Relaxed structures: Fm-3m Ir(111) on Fm-3m K2SnCl6(111)

7 cells of Ir(111) on 1 of K2SnCl6(111), with [3-1-2] along [10-1]; the film is strained by −2.6% and −2.6% in the plane and +1.4% along its normal. The learned potential PET-MAD placed the film on the substrate, for up to three pairs of terminations. DFT then relaxed up to 6 Å on each side of the interface, with the rest of the substrate held and the rest of the film rigid, and the same atoms of each slab alone.

The interface (24 Cl, 42 Ir, 8 K and 4 Sn atoms), relaxed in r2SCAN+rVV10:
78
Lattice="6.9867 0 0 -3.4934 6.0507 0 0 0 48" pbc="T T F"
Cl 1.737 1.013 7.01
Cl 5.242 1 7.018
Cl 3.498 4.041 7.005
K 0 4.032 7.328
Sn -3.492 6.048 8.374
Cl -0.003 1.97 9.833
Cl -1.781 5.066 9.831
Cl 1.79 5.059 9.831
K 3.493 2.018 9.881
K 0 0 12.702
Cl 3.493 0.028 12.721
Cl 1.77 3.012 12.721
Cl 5.216 3.012 12.721
Sn 3.493 2.017 14.128
Cl 1.77 1.022 15.535
Cl 5.216 1.022 15.535
Cl 3.493 4.006 15.535
K 0 4.034 15.554
Cl 0 2.044 18.426
K 3.493 2.017 18.406
Cl -1.723 5.029 18.426
Cl 1.723 5.029 18.426
Sn 0 4.034 19.832
Cl -1.723 3.039 21.239
Cl 1.723 3.039 21.239
Cl 0 6.023 21.239
K 0 0 21.259
K 0 4.043 23.936
Cl 5.101 0.735 24.216
Cl 1.576 1.281 24.211
Cl 3.809 4.064 24.213
Sn 0.006 0.012 25.671
K 3.497 2.031 26.638
Cl -0.371 2 27.194
Cl 1.969 4.744 27.203
Cl -1.57 5.392 27.189
Ir -0.486 1.479 29.779
Ir 2.505 4.913 29.774
Ir -1.969 5.786 29.779
Ir 4.005 0.609 29.887
Ir 2.018 2.332 29.885
Ir 4.503 3.187 29.885
Ir 0.017 4.061 29.884
Ir 0.015 0.025 31.968
Ir 2.505 0.887 32.059
Ir 5.011 1.752 32.06
Ir 0.512 2.62 32.065
Ir 3.008 3.491 32.06
Ir -1.48 4.348 32.065
Ir 1.013 5.211 32.066
Ir 5.512 0.315 34.275
Ir 1.013 1.176 34.275
Ir 3.511 2.043 34.283
Ir -0.98 2.906 34.29
Ir 1.518 3.773 34.291
Ir 4.01 4.641 34.274
Ir -0.483 5.503 34.291
Ir 4.006 0.604 36.538
Ir -0.486 1.468 36.538
Ir 2.01 2.333 36.538
Ir 4.505 3.197 36.538
Ir 0.013 4.061 36.538
Ir 2.509 4.926 36.538
Ir -1.983 5.79 36.538
Ir 0.016 0.029 38.765
Ir 2.511 0.893 38.765
Ir 5.007 1.758 38.765
Ir 0.515 2.622 38.765
Ir 3.01 3.486 38.765
Ir -1.481 4.351 38.765
Ir 1.014 5.215 38.765
Ir 5.505 0.316 40.967
Ir 1.014 1.18 40.967
Ir 3.509 2.044 40.967
Ir -0.983 2.909 40.967
Ir 1.513 3.773 40.967
Ir 4.008 4.637 40.967
Ir -0.483 5.502 40.967

The slab of Fm-3m K2SnCl6(111) alone (24 Cl, 8 K and 4 Sn atoms), relaxed in r2SCAN+rVV10:
36
Lattice="6.9867 0 0 -3.4934 6.0507 0 0 0 33.6" pbc="T T F"
Cl 1.737 1.013 6.825
Cl 5.242 1 6.833
Cl 3.498 4.041 6.82
K 0 4.032 7.143
Sn -3.492 6.048 8.189
Cl -0.003 1.97 9.648
Cl -1.781 5.066 9.646
Cl 1.79 5.059 9.646
K 3.493 2.018 9.696
K 0 0 12.517
Cl 3.493 0.028 12.536
Cl 1.77 3.012 12.536
Cl 5.216 3.012 12.536
Sn 3.493 2.017 13.943
Cl 1.77 1.022 15.35
Cl 5.216 1.022 15.35
Cl 3.493 4.006 15.35
K 0 4.034 15.369
Cl 0 2.044 18.241
K 3.493 2.017 18.221
Cl -1.723 5.029 18.241
Cl 1.723 5.029 18.241
Sn 0 4.034 19.647
K 0 0 21.074
Cl -1.723 3.039 21.054
Cl 1.723 3.039 21.054
Cl 0 6.023 21.054
K 0.002 4.034 23.924
Cl 5.178 0.791 23.96
Cl 1.585 1.172 23.962
Cl 3.713 4.094 23.957
Sn 6.984 0 25.425
K 3.49 2.018 26.431
Cl -0.255 2.005 26.77
Cl 1.878 4.826 26.764
Cl -1.632 5.263 26.766

The strained slab of Fm-3m Ir(111) alone (42 Ir atoms), relaxed in r2SCAN+rVV10:
42
Lattice="6.9867 0 0 -3.4934 6.0507 0 0 0 25.6" pbc="T T F"
Ir 4.008 0.605 7.239
Ir -0.484 1.47 7.239
Ir 2.012 2.334 7.239
Ir 4.507 3.198 7.239
Ir 0.015 4.063 7.239
Ir 2.511 4.927 7.239
Ir -1.981 5.792 7.239
Ir 0.013 0.03 9.442
Ir 2.509 0.894 9.442
Ir 5.004 1.759 9.442
Ir 0.513 2.623 9.442
Ir 3.008 3.487 9.442
Ir -1.484 4.352 9.442
Ir 1.011 5.216 9.442
Ir 5.509 0.318 11.677
Ir 1.018 1.183 11.677
Ir 3.513 2.047 11.677
Ir -0.979 2.912 11.678
Ir 1.517 3.776 11.677
Ir 4.012 4.64 11.677
Ir -0.479 5.505 11.677
Ir 4.006 0.607 13.928
Ir -0.486 1.472 13.928
Ir 2.01 2.336 13.928
Ir 4.505 3.2 13.928
Ir 0.013 4.065 13.928
Ir 2.509 4.929 13.928
Ir -1.983 5.794 13.928
Ir 0.016 0.032 16.155
Ir 2.511 0.897 16.155
Ir 5.006 1.761 16.155
Ir 0.515 2.626 16.155
Ir 3.01 3.49 16.155
Ir -1.481 4.354 16.155
Ir 1.014 5.219 16.155
Ir 5.505 0.319 18.357
Ir 1.014 1.183 18.357
Ir 3.509 2.048 18.357
Ir -0.983 2.912 18.357
Ir 1.513 3.776 18.357
Ir 4.008 4.641 18.357
Ir -0.484 5.505 18.357
